Relaxed structures: P21 HfZrO4(001) [ferroelectric hafnia (100)] on I-4 ZnGa2S4(100)

2 cells of HfZrO4(001) on 1 of ZnGa2S4(100), with [010] along [010]; the film is strained by +4.3% and +2.6% in the plane and −2.0% along its normal. The learned potential PET-MAD placed the film on the substrate, for up to three pairs of terminations. DFT then relaxed up to 6 Å on each side of the interface, with the rest of the substrate held and the rest of the film rigid, and the same atoms of each slab alone.

The interface (14 Ga, 16 Hf, 64 O, 28 S, 7 Zn and 16 Zr atoms), relaxed in r2SCAN+rVV10:
145
Lattice="5.2788 0 0 0 10.3367 0 0 0 53.76" pbc="T T F"
S 1.373 1.212 7.143
S 3.924 3.956 7.256
Ga 2.604 2.518 8.383
Zn 0.304 0.399 8.867
Ga 4.95 4.748 8.979
S 3.95 6.545 9.896
S 1.383 8.983 9.939
S 3.9 1.396 10.003
S 1.371 3.785 9.988
Zn 2.616 5.214 11.322
Ga 0.016 7.769 11.296
Ga 2.666 10.332 11.287
S 1.312 1.339 12.56
S 4.01 3.832 12.599
S 3.907 8.981 12.633
S 1.33 6.544 12.695
Zn 0 0 13.938
Ga 2.639 2.584 13.938
Ga 0 5.168 13.938
S 3.942 6.524 15.198
S 1.38 8.981 15.241
S 3.976 1.356 15.318
S 1.26 3.813 15.275
Ga 2.639 0 16.578
Zn 2.639 5.168 16.578
Ga 0 7.753 16.578
S 1.302 1.356 17.837
S 4.019 3.813 17.88
S 3.899 8.981 17.914
S 1.337 6.524 17.957
Zn 0 0 19.217
Ga 2.639 2.584 19.217
Ga 0 5.168 19.217
S 3.949 6.577 20.437
S 1.397 8.983 20.507
S 3.982 1.345 20.6
S 1.263 3.822 20.554
Zn 2.594 5.269 21.815
Ga 0.019 7.762 21.84
Ga 2.688 10.29 21.858
S 4.05 3.865 22.931
S 3.929 8.939 23.221
S 1.416 1.144 23.295
S 1.307 6.577 23.272
Ga 2.779 2.621 24.342
Ga 5.187 5.165 24.407
Zn 5.205 10.246 24.688
S 1.521 4.026 25.594
S 4.371 1.815 25.679
O 4.228 5.665 25.837
O 4.735 9.297 26.429
O 1.655 7.026 26.496
O 1.794 1.068 26.838
Hf 2.91 5.723 27.216
Hf 3.436 0.151 27.517
Hf 0.878 2.579 27.705
Hf 0.492 8.048 27.666
O 4.139 6.951 28.276
O 2.315 4.031 28.404
O 4.55 1.51 28.527
O 2.014 9.251 28.509
O 4.949 4.004 28.915
O 4.587 9.311 29.057
O 1.561 6.74 29.195
O 1.785 1.672 29.376
Zr 3.428 2.931 29.902
Zr 3.218 8.008 29.962
Zr 0.545 0.234 30.247
Zr 0.593 5.289 30.241
O 4.059 6.283 30.8
O 4.104 1.192 30.921
O 1.953 3.93 31.205
O 1.846 9.082 31.216
O 4.565 3.913 31.519
O 4.49 9.049 31.548
O 1.393 1.185 31.976
O 1.393 6.353 31.976
Hf 3.243 0.141 32.514
Hf 3.243 5.309 32.514
Hf 0.609 2.894 32.836
Hf 0.609 8.063 32.836
O 4.044 1.834 33.372
O 4.044 7.002 33.372
O 1.926 4.278 33.856
O 1.926 9.447 33.856
O 4.566 4.265 34.043
O 4.566 9.434 34.043
O 1.389 1.853 34.534
O 1.389 7.022 34.534
Zr 3.256 2.878 35.088
Zr 3.256 8.046 35.088
Zr 0.616 0.143 35.401
Zr 0.616 5.311 35.401
O 4.006 1.149 35.945
O 4.006 6.317 35.945
O 1.911 3.916 36.447
O 1.911 9.084 36.447
O 4.55 3.906 36.635
O 4.55 9.074 36.635
O 1.393 1.186 37.116
O 1.393 6.354 37.116
Hf 3.243 0.142 37.654
Hf 3.243 5.31 37.654
Hf 0.609 2.896 37.977
Hf 0.609 8.064 37.977
O 4.044 1.835 38.513
O 4.044 7.003 38.513
O 1.926 4.279 38.997
O 1.926 9.448 38.997
O 4.566 4.266 39.184
O 4.566 9.435 39.184
O 1.389 1.855 39.674
O 1.389 7.023 39.674
Zr 3.256 2.879 40.228
Zr 3.256 8.047 40.228
Zr 0.616 0.144 40.542
Zr 0.616 5.312 40.542
O 4.006 1.15 41.086
O 4.006 6.318 41.086
O 1.905 3.946 41.495
O 1.905 9.114 41.495
O 4.576 3.926 41.925
O 4.576 9.094 41.925
O 1.527 1.196 42.226
O 1.527 6.365 42.226
Hf 3.164 0.178 42.882
Hf 3.164 5.346 42.882
Hf 0.672 2.858 43.031
Hf 0.672 8.027 43.031
O 4.564 1.439 43.676
O 4.564 6.607 43.676
O 2.26 3.773 43.963
O 2.26 8.941 43.963
O 2.366 0.994 44.827
O 5.118 3.653 44.822
O 2.366 6.163 44.827
O 5.118 8.821 44.822
Zr 3.864 2.18 45.584
Zr 3.864 7.348 45.584
Zr 1.317 4.716 45.742
Zr 1.317 9.884 45.742
O 5.153 0.938 46.436
O 5.153 6.107 46.436
O 2.583 3.471 46.617
O 2.583 8.639 46.617

The strained slab of P21 HfZrO4(001) [ferroelectric hafnia (100)] alone (16 Hf, 64 O and 16 Zr atoms), relaxed in r2SCAN+rVV10:
96
Lattice="5.2788 0 0 0 10.3367 0 0 0 33.6" pbc="T T F"
O 5.263 3.423 6.724
O 5.263 8.591 6.724
O 2.564 0.887 6.904
O 2.565 6.055 6.904
Hf 3.994 4.664 7.58
Hf 3.993 9.833 7.58
Hf 1.269 2.131 7.714
Hf 1.27 7.299 7.714
O 5.045 0.958 8.448
O 5.045 6.126 8.448
O 2.49 3.62 8.469
O 2.49 8.789 8.469
O 4.877 3.77 9.356
O 4.876 8.938 9.356
O 1.917 1.443 9.622
O 1.917 6.611 9.622
Zr 3.299 2.847 10.303
Zr 3.298 8.015 10.303
Zr 0.53 0.17 10.427
Zr 0.53 5.338 10.427
O 4.15 1.159 11.089
O 4.15 6.327 11.088
O 1.935 3.939 11.426
O 1.935 9.108 11.427
O 4.55 3.933 11.842
O 4.55 9.101 11.842
O 1.408 1.19 12.237
O 1.408 6.358 12.237
Hf 3.257 0.146 12.775
Hf 3.257 5.314 12.775
Hf 0.624 2.9 13.097
Hf 0.624 8.068 13.097
O 4.059 1.839 13.634
O 4.059 7.008 13.634
O 1.94 4.283 14.118
O 1.94 9.452 14.118
O 4.58 4.271 14.304
O 4.58 9.439 14.304
O 1.404 1.859 14.795
O 1.404 7.027 14.795
Zr 3.271 2.883 15.349
Zr 3.271 8.052 15.349
Zr 0.631 0.148 15.662
Zr 0.631 5.317 15.662
O 4.021 1.154 16.207
O 4.021 6.322 16.207
O 1.926 3.921 16.708
O 1.926 9.089 16.708
O 4.564 3.911 16.897
O 4.564 9.079 16.897
O 1.408 1.191 17.378
O 1.408 6.359 17.378
Hf 3.257 0.147 17.916
Hf 3.257 5.315 17.916
Hf 0.624 2.901 18.238
Hf 0.624 8.069 18.238
O 4.059 1.84 18.774
O 4.059 7.009 18.774
O 1.94 4.285 19.258
O 1.94 9.453 19.258
O 4.58 4.272 19.445
O 4.58 9.44 19.445
O 1.404 1.86 19.936
O 1.404 7.028 19.936
Zr 3.271 2.884 20.49
Zr 3.271 8.053 20.49
Zr 0.631 0.149 20.803
Zr 0.631 5.318 20.803
O 4.021 1.155 21.347
O 4.021 6.324 21.347
O 1.92 3.951 21.756
O 1.92 9.119 21.756
O 4.59 3.931 22.186
O 4.59 9.1 22.186
O 1.541 1.202 22.488
O 1.541 6.37 22.488
Hf 3.178 0.183 23.143
Hf 3.178 5.351 23.143
Hf 0.686 2.864 23.292
Hf 0.686 8.032 23.292
O 4.579 1.444 23.938
O 4.579 6.612 23.938
O 2.274 3.779 24.224
O 2.274 8.947 24.224
O 2.38 1 25.088
O 5.133 3.658 25.083
O 2.38 6.168 25.088
O 5.133 8.827 25.083
Zr 3.879 2.185 25.846
Zr 3.879 7.354 25.846
Zr 1.332 4.721 26.003
Zr 1.332 9.889 26.003
O 5.167 0.944 26.698
O 5.167 6.112 26.698
O 2.597 3.476 26.878
O 2.597 8.645 26.878

The interface (14 Ga, 16 Hf, 64 O, 28 S, 7 Zn and 16 Zr atoms), relaxed in r2SCAN+rVV10:
145
Lattice="5.2788 0 0 0 10.3367 0 0 0 53.76" pbc="T T F"
S 1.373 1.212 7.138
S 3.924 3.956 7.251
Ga 2.604 2.518 8.379
Zn 0.304 0.399 8.861
Ga 4.95 4.748 8.974
S 3.95 6.545 9.891
S 1.383 8.983 9.934
S 3.9 1.396 9.998
S 1.371 3.785 9.983
Zn 2.616 5.214 11.317
Ga 0.016 7.769 11.291
Ga 2.666 10.332 11.282
S 1.312 1.339 12.555
S 4.01 3.832 12.594
S 3.907 8.981 12.628
S 1.33 6.544 12.69
Zn 0 0 13.933
Ga 2.639 2.584 13.933
Ga 0 5.168 13.933
S 3.942 6.524 15.193
S 1.38 8.981 15.236
S 3.976 1.356 15.313
S 1.26 3.813 15.27
Ga 2.639 0 16.573
Zn 2.639 5.168 16.573
Ga 0 7.753 16.573
S 1.302 1.356 17.832
S 4.019 3.813 17.875
S 3.899 8.981 17.909
S 1.337 6.524 17.952
Zn 0 0 19.212
Ga 2.639 2.584 19.212
Ga 0 5.168 19.212
S 3.951 6.579 20.431
S 1.264 3.823 20.549
S 1.397 8.982 20.501
S 3.98 1.344 20.597
Zn 2.592 5.275 21.807
Ga 0.016 7.769 21.837
Ga 2.683 10.289 21.854
S 4.053 3.875 22.921
S 3.93 8.948 23.221
S 1.404 1.145 23.284
S 1.308 6.586 23.267
Ga 2.776 2.62 24.315
Ga 5.195 5.167 24.4
Zn 5.194 10.262 24.703
S 1.519 4.013 25.566
S 4.341 1.823 25.688
O 4.255 5.678 25.847
O 4.715 9.289 26.429
O 1.668 6.981 26.493
O 1.748 0.997 26.81
Zr 2.93 5.676 27.237
Zr 3.407 0.14 27.545
Zr 0.483 8.011 27.64
Zr 0.891 2.542 27.701
O 4.147 6.93 28.317
O 2.39 3.913 28.358
O 2.026 9.175 28.516
O 4.562 1.494 28.565
O 4.981 3.992 28.95
O 4.591 9.293 29.081
O 1.6 6.654 29.207
O 1.84 1.571 29.371
Hf 3.437 2.905 29.902
Hf 3.21 7.994 29.952
Hf 0.526 0.211 30.26
Hf 0.555 5.293 30.28
O 4.071 6.306 30.829
O 4.128 1.207 30.949
O 1.951 3.915 31.161
O 1.835 9.055 31.195
O 4.548 3.912 31.521
O 4.474 9.047 31.547
O 1.356 1.146 31.976
O 1.356 6.314 31.976
Zr 3.223 0.121 32.53
Zr 3.223 5.29 32.53
Zr 0.583 2.856 32.844
Zr 0.583 8.025 32.844
O 3.973 1.851 33.388
O 3.973 7.019 33.388
O 1.878 4.252 33.889
O 1.878 9.42 33.889
O 4.517 4.262 34.078
O 4.517 9.43 34.078
O 1.36 1.813 34.559
O 1.36 6.982 34.559
Hf 3.209 2.858 35.097
Hf 3.209 8.026 35.097
Hf 0.576 0.104 35.419
Hf 0.576 5.272 35.419
O 4.011 1.164 35.956
O 4.011 6.333 35.956
O 1.893 3.888 36.439
O 1.893 9.057 36.439
O 4.533 3.901 36.626
O 4.533 9.07 36.626
O 1.356 1.145 37.117
O 1.356 6.313 37.117
Zr 3.223 0.12 37.671
Zr 3.223 5.289 37.671
Zr 0.583 2.855 37.984
Zr 0.583 8.024 37.984
O 3.973 1.849 38.529
O 3.973 7.018 38.529
O 1.878 4.251 39.03
O 1.878 9.419 39.03
O 4.517 4.261 39.218
O 4.517 9.429 39.218
O 1.36 1.812 39.7
O 1.36 6.981 39.7
Hf 3.209 2.857 40.237
Hf 3.209 8.025 40.237
Hf 0.576 0.103 40.56
Hf 0.576 5.271 40.56
O 4.011 1.163 41.096
O 4.011 6.332 41.096
O 1.875 3.904 41.494
O 1.875 9.072 41.494
O 4.542 3.911 41.912
O 4.542 9.079 41.912
O 1.478 1.135 42.24
O 1.478 6.304 42.24
Zr 3.134 0.146 42.901
Zr 3.134 5.314 42.901
Zr 0.624 2.817 43.035
Zr 0.624 7.985 43.035
O 4.529 1.4 43.724
O 4.529 6.568 43.724
O 2.192 3.752 43.976
O 2.192 8.92 43.976
O 2.36 0.938 44.893
O 5.09 3.585 44.878
O 2.36 6.106 44.893
O 5.09 8.753 44.878
Hf 3.87 2.098 45.633
Hf 3.87 7.266 45.633
Hf 1.308 4.641 45.76
Hf 1.308 9.81 45.76
O 5.168 0.851 46.458
O 5.168 6.019 46.458
O 2.589 3.396 46.615
O 2.589 8.564 46.615

The strained slab of P21 HfZrO4(001) [ferroelectric hafnia (100)] alone (16 Hf, 64 O and 16 Zr atoms), relaxed in r2SCAN+rVV10:
96
Lattice="5.2788 0 0 0 10.3367 0 0 0 33.6" pbc="T T F"
O 5.225 3.464 6.724
O 5.225 8.632 6.723
O 2.52 0.936 6.921
O 2.52 6.104 6.922
Zr 3.962 4.705 7.599
Zr 3.962 9.873 7.599
Zr 1.227 2.178 7.755
Zr 1.227 7.347 7.756
O 5.017 0.981 8.515
O 2.48 3.648 8.524
O 5.017 6.149 8.515
O 2.481 8.816 8.524
O 4.896 3.764 9.376
O 4.896 8.932 9.376
O 1.924 1.44 9.665
O 1.924 6.609 9.665
Hf 3.303 2.855 10.314
Hf 3.303 8.024 10.314
Hf 0.521 0.176 10.451
Hf 0.521 5.344 10.451
O 4.169 1.196 11.114
O 4.169 6.365 11.114
O 1.932 3.934 11.414
O 1.933 9.102 11.414
O 4.537 3.948 11.843
O 4.537 9.117 11.843
O 1.37 1.164 12.243
O 1.37 6.332 12.243
Zr 3.237 0.139 12.797
Zr 3.237 5.308 12.797
Zr 0.597 2.874 13.11
Zr 0.597 8.042 13.11
O 3.987 1.868 13.654
O 3.987 7.037 13.654
O 1.892 4.27 14.156
O 1.892 9.438 14.156
O 4.531 4.28 14.344
O 4.531 9.448 14.344
O 1.374 1.831 14.825
O 1.374 7 14.825
Hf 3.223 2.875 15.363
Hf 3.223 8.044 15.363
Hf 0.59 0.122 15.685
Hf 0.59 5.29 15.685
O 4.025 1.182 16.222
O 4.025 6.35 16.222
O 1.906 3.906 16.706
O 1.906 9.075 16.706
O 4.546 3.919 16.892
O 4.546 9.087 16.892
O 1.37 1.163 17.383
O 1.37 6.331 17.383
Zr 3.237 0.138 17.937
Zr 3.237 5.306 17.937
Zr 0.597 2.873 18.25
Zr 0.597 8.041 18.25
O 3.987 1.867 18.795
O 3.987 7.035 18.795
O 1.892 4.269 19.296
O 1.892 9.437 19.296
O 4.531 4.279 19.485
O 4.531 9.447 19.485
O 1.374 1.83 19.966
O 1.374 6.998 19.966
Hf 3.223 2.874 20.504
Hf 3.223 8.043 20.504
Hf 0.59 0.12 20.826
Hf 0.59 5.289 20.826
O 4.025 1.181 21.363
O 4.025 6.349 21.363
O 1.888 3.921 21.76
O 1.888 9.089 21.76
O 4.555 3.929 22.178
O 4.555 9.097 22.178
O 1.492 1.153 22.506
O 1.492 6.321 22.506
Zr 3.148 0.163 23.167
Zr 3.148 5.332 23.167
Zr 0.637 2.835 23.302
Zr 0.637 8.003 23.302
O 4.542 1.418 23.99
O 4.542 6.586 23.99
O 2.206 3.769 24.243
O 2.206 8.938 24.243
O 5.104 3.603 25.145
O 5.104 8.771 25.145
O 2.374 0.956 25.16
O 2.374 6.124 25.16
Hf 3.884 2.115 25.899
Hf 3.884 7.284 25.899
Hf 1.322 4.659 26.026
Hf 1.322 9.828 26.026
O 5.182 0.868 26.725
O 5.182 6.037 26.725
O 2.603 3.413 26.881
O 2.603 8.582 26.881
